Relaxed surfaces of IrGe4 (P3121)

Miller indices refer to the conventional cell with roughly a = 6.2 Å, c = 7.8 Å. A slab's termination, or an adsorbate's site, needn't be the most stable one. Unless it was free, the lattice is the bulk crystal's, which may come from another functional.

A (10-11) slab (24 Ge and 6 Ir atoms), relaxed in r2SCAN with the first 14 atoms held:
30
Lattice="6.2333 0 0 3.1167 9.4898 0 0 0 22.0616" pbc="T T F"
Ge 7.431 5.239 9.196
Ge 4.05 6.365 9.17
Ge 6.002 8.331 9.298
Ge 0.721 1.209 10.449
Ge 3.579 1.209 10.449
Ge 5.432 3.272 10.436
Ge 8.549 8.635 10.462
Ge 2.886 3.576 11.6
Ge 7.167 5.542 11.728
Ge 4.315 6.668 11.702
Ge 6.101 8.471 12.067
Ir 2.128 1.305 12.597
Ir 5.094 4.418 12.669
Ir 8.361 7.532 12.741
Ge 6.093 6.506 7.194
Ge 4.122 8.444 7.404
Ge 4.408 0.389 7.539
Ge 6.283 2.227 7.707
Ir 2.14 1.073 8.348
Ir 5.269 4.376 8.293
Ir 8.182 7.571 8.287
Ge 2.981 3.432 8.5
Ge 6.205 0.26 13.361
Ge 4.406 2.058 13.444
Ge 7.345 3.572 13.582
Ge 3.062 5.434 13.936
Ge 6.577 7.496 14.61
Ge 2.207 0.219 14.953
Ge 5.477 5.251 15.171
Ge 2.879 7.794 15.245

A (10-11) slab (24 Ge and 6 Ir atoms), relaxed in r2SCAN with the first 15 atoms held:
30
Lattice="6.2333 0 0 3.1167 9.4898 0 0 0 22.0616" pbc="T T F"
Ge 5.477 5.251 5.641
Ge 2.879 7.794 5.566
Ge 2.207 0.219 5.859
Ge 6.577 7.496 6.202
Ge 3.062 5.434 6.875
Ge 7.345 3.572 7.229
Ge 4.406 2.058 7.368
Ge 6.205 0.26 7.451
Ir 5.094 4.418 8.143
Ir 8.361 7.532 8.071
Ir 2.128 1.305 8.214
Ge 6.101 8.471 8.745
Ge 7.167 5.542 9.083
Ge 4.315 6.668 9.109
Ge 2.886 3.576 9.212
Ge 0.736 1.187 10.322
Ge 5.406 3.217 10.33
Ge 8.559 8.652 10.3
Ge 3.611 1.273 10.357
Ge 5.94 8.226 11.491
Ge 7.559 5.162 11.641
Ge 4.017 6.289 11.643
Ir 2.166 1.024 12.427
Ge 3.043 3.364 12.413
Ir 5.314 4.326 12.495
Ir 8.192 7.543 12.481
Ge 6.306 2.173 13.053
Ge 4.43 0.34 13.192
Ge 4.123 8.407 13.393
Ge 6.115 6.458 13.572

A (10-11) slab with H added as an adsorbate (24 Ge, 1 H and 6 Ir atoms), relaxed in r2SCAN with the first 15 atoms held:
31
Lattice="6.2333 0 0 3.1167 9.4898 0 0 0 22.0616" pbc="T T F"
Ge 6.093 6.506 5.944
Ge 4.122 8.444 6.154
Ge 4.408 0.389 6.289
Ge 6.283 2.227 6.457
Ir 5.269 4.376 7.043
Ir 8.182 7.571 7.037
Ir 2.14 1.073 7.098
Ge 2.981 3.432 7.25
Ge 7.431 5.239 7.946
Ge 4.05 6.365 7.92
Ge 6.002 8.331 8.048
Ge 0.721 1.209 9.199
Ge 3.579 1.209 9.199
Ge 5.432 3.272 9.186
Ge 8.549 8.635 9.212
Ge 2.937 3.603 10.24
Ge 7.125 5.577 10.418
Ge 4.319 6.655 10.453
Ge 6.058 8.471 10.912
Ir 2.15 1.344 11.3
Ir 8.356 7.509 11.408
Ir 5.075 4.393 11.508
Ge 6.257 0.249 12.118
Ge 7.298 3.468 12.164
Ge 4.409 2.025 12.347
Ge 2.857 5.331 12.517
Ge 6.801 7.789 13.471
Ge 5.251 5.825 13.612
Ge 2.501 0.595 13.78
Ge 3.091 7.718 13.901
H 5.246 5.092 14.969

A (10-11) slab with H added as an adsorbate (24 Ge, 1 H and 6 Ir atoms), relaxed in r2SCAN with the first 15 atoms held:
31
Lattice="6.2333 0 0 3.1167 9.4898 0 0 0 22.0616" pbc="T T F"
Ge 5.477 5.251 5.641
Ge 2.879 7.794 5.566
Ge 2.207 0.219 5.859
Ge 6.577 7.496 6.202
Ge 3.062 5.434 6.875
Ge 7.345 3.572 7.229
Ge 4.406 2.058 7.368
Ge 6.205 0.26 7.451
Ir 5.094 4.418 8.143
Ir 8.361 7.532 8.071
Ir 2.128 1.305 8.214
Ge 6.101 8.471 8.745
Ge 7.167 5.542 9.083
Ge 4.315 6.668 9.109
Ge 2.886 3.576 9.212
Ge 0.711 1.209 10.308
Ge 3.619 1.26 10.347
Ge 8.575 8.652 10.291
Ge 5.451 3.271 10.355
Ge 5.946 8.265 11.468
Ge 7.498 5.2 11.642
Ge 4.009 6.326 11.662
Ge 3.002 3.383 12.198
Ir 2.144 1.044 12.422
Ir 8.182 7.579 12.482
Ir 5.269 4.372 12.596
Ge 6.302 2.193 13.081
Ge 4.415 0.376 13.194
Ge 4.131 8.43 13.394
Ge 6.107 6.545 13.593
H 4.503 4.344 14.021

A (10-11) slab with O2H added as an adsorbate (24 Ge, 1 H, 6 Ir and 2 O atoms), relaxed in r2SCAN with the first 15 atoms held:
33
Lattice="6.2333 0 0 3.1167 9.4898 0 0 0 22.0616" pbc="T T F"
Ge 6.093 6.506 5.944
Ge 4.122 8.444 6.154
Ge 4.408 0.389 6.289
Ge 6.283 2.227 6.457
Ir 5.269 4.376 7.043
Ir 8.182 7.571 7.037
Ir 2.14 1.073 7.098
Ge 2.981 3.432 7.25
Ge 7.431 5.239 7.946
Ge 4.05 6.365 7.92
Ge 6.002 8.331 8.048
Ge 0.721 1.209 9.199
Ge 3.579 1.209 9.199
Ge 5.432 3.272 9.186
Ge 8.549 8.635 9.212
Ge 2.898 3.628 10.2
Ge 7.112 5.6 10.416
Ge 4.305 6.687 10.453
Ge 6.05 8.49 10.934
Ir 2.139 1.358 11.354
Ir 8.336 7.528 11.43
Ir 5.057 4.405 11.48
Ge 6.205 0.272 12.062
Ge 4.383 2.078 12.219
Ge 7.279 3.471 12.157
Ge 2.823 5.324 12.5
Ge 5.334 5.786 13.54
Ge 6.83 7.82 13.524
Ge 2.143 0.408 13.828
Ge 3.148 7.738 13.877
O 4.699 3.612 15.037
O 5.439 4.868 15.118
H 4.044 3.757 15.734

A (10-11) slab with O2H added as an adsorbate (24 Ge, 1 H, 6 Ir and 2 O atoms), relaxed in r2SCAN with the first 15 atoms held:
33
Lattice="6.2333 0 0 3.1167 9.4898 0 0 0 22.0616" pbc="T T F"
Ge 6.093 6.506 5.944
Ge 4.122 8.444 6.154
Ge 4.408 0.389 6.289
Ge 6.283 2.227 6.457
Ir 5.269 4.376 7.043
Ir 8.182 7.571 7.037
Ir 2.14 1.073 7.098
Ge 2.981 3.432 7.25
Ge 7.431 5.239 7.946
Ge 4.05 6.365 7.92
Ge 6.002 8.331 8.048
Ge 0.721 1.209 9.199
Ge 3.579 1.209 9.199
Ge 5.432 3.272 9.186
Ge 8.549 8.635 9.212
Ge 2.903 3.624 10.205
Ge 7.111 5.598 10.42
Ge 4.309 6.684 10.453
Ge 6.055 8.492 10.923
Ir 2.138 1.359 11.347
Ir 8.341 7.53 11.425
Ir 5.057 4.403 11.503
Ge 6.212 0.267 12.062
Ge 4.38 2.064 12.22
Ge 7.274 3.466 12.165
Ge 2.814 5.319 12.482
Ge 5.334 5.835 13.53
Ge 6.85 7.848 13.52
Ge 2.157 0.427 13.831
Ge 3.167 7.739 13.881
O 5.367 4.775 15.018
O 5.604 5.655 16.158
H 4.757 5.565 16.618

A (10-11) slab (24 Ge and 6 Ir atoms), relaxed in r2SCAN with the first 15 atoms held:
30
Lattice="6.2333 0 0 3.1167 9.4898 0 0 0 22.0616" pbc="T T F"
Ge 6.093 6.506 5.944
Ge 4.122 8.444 6.154
Ge 4.408 0.389 6.289
Ge 6.283 2.227 6.457
Ir 5.269 4.376 7.043
Ir 8.182 7.571 7.037
Ir 2.14 1.073 7.098
Ge 2.981 3.432 7.25
Ge 7.431 5.239 7.946
Ge 4.05 6.365 7.92
Ge 6.002 8.331 8.048
Ge 0.721 1.209 9.199
Ge 3.579 1.209 9.199
Ge 5.432 3.272 9.186
Ge 8.549 8.635 9.212
Ge 2.899 3.643 10.223
Ge 7.134 5.575 10.431
Ge 4.306 6.656 10.478
Ge 6.018 8.484 10.959
Ir 2.143 1.368 11.336
Ir 8.327 7.523 11.399
Ir 5.073 4.379 11.467
Ge 6.19 0.259 12.083
Ge 4.402 2.066 12.171
Ge 7.352 3.562 12.224
Ge 2.976 5.409 12.617
Ge 6.579 7.52 13.364
Ge 2.191 0.256 13.69
Ge 5.362 5.332 13.915
Ge 2.871 7.758 13.925
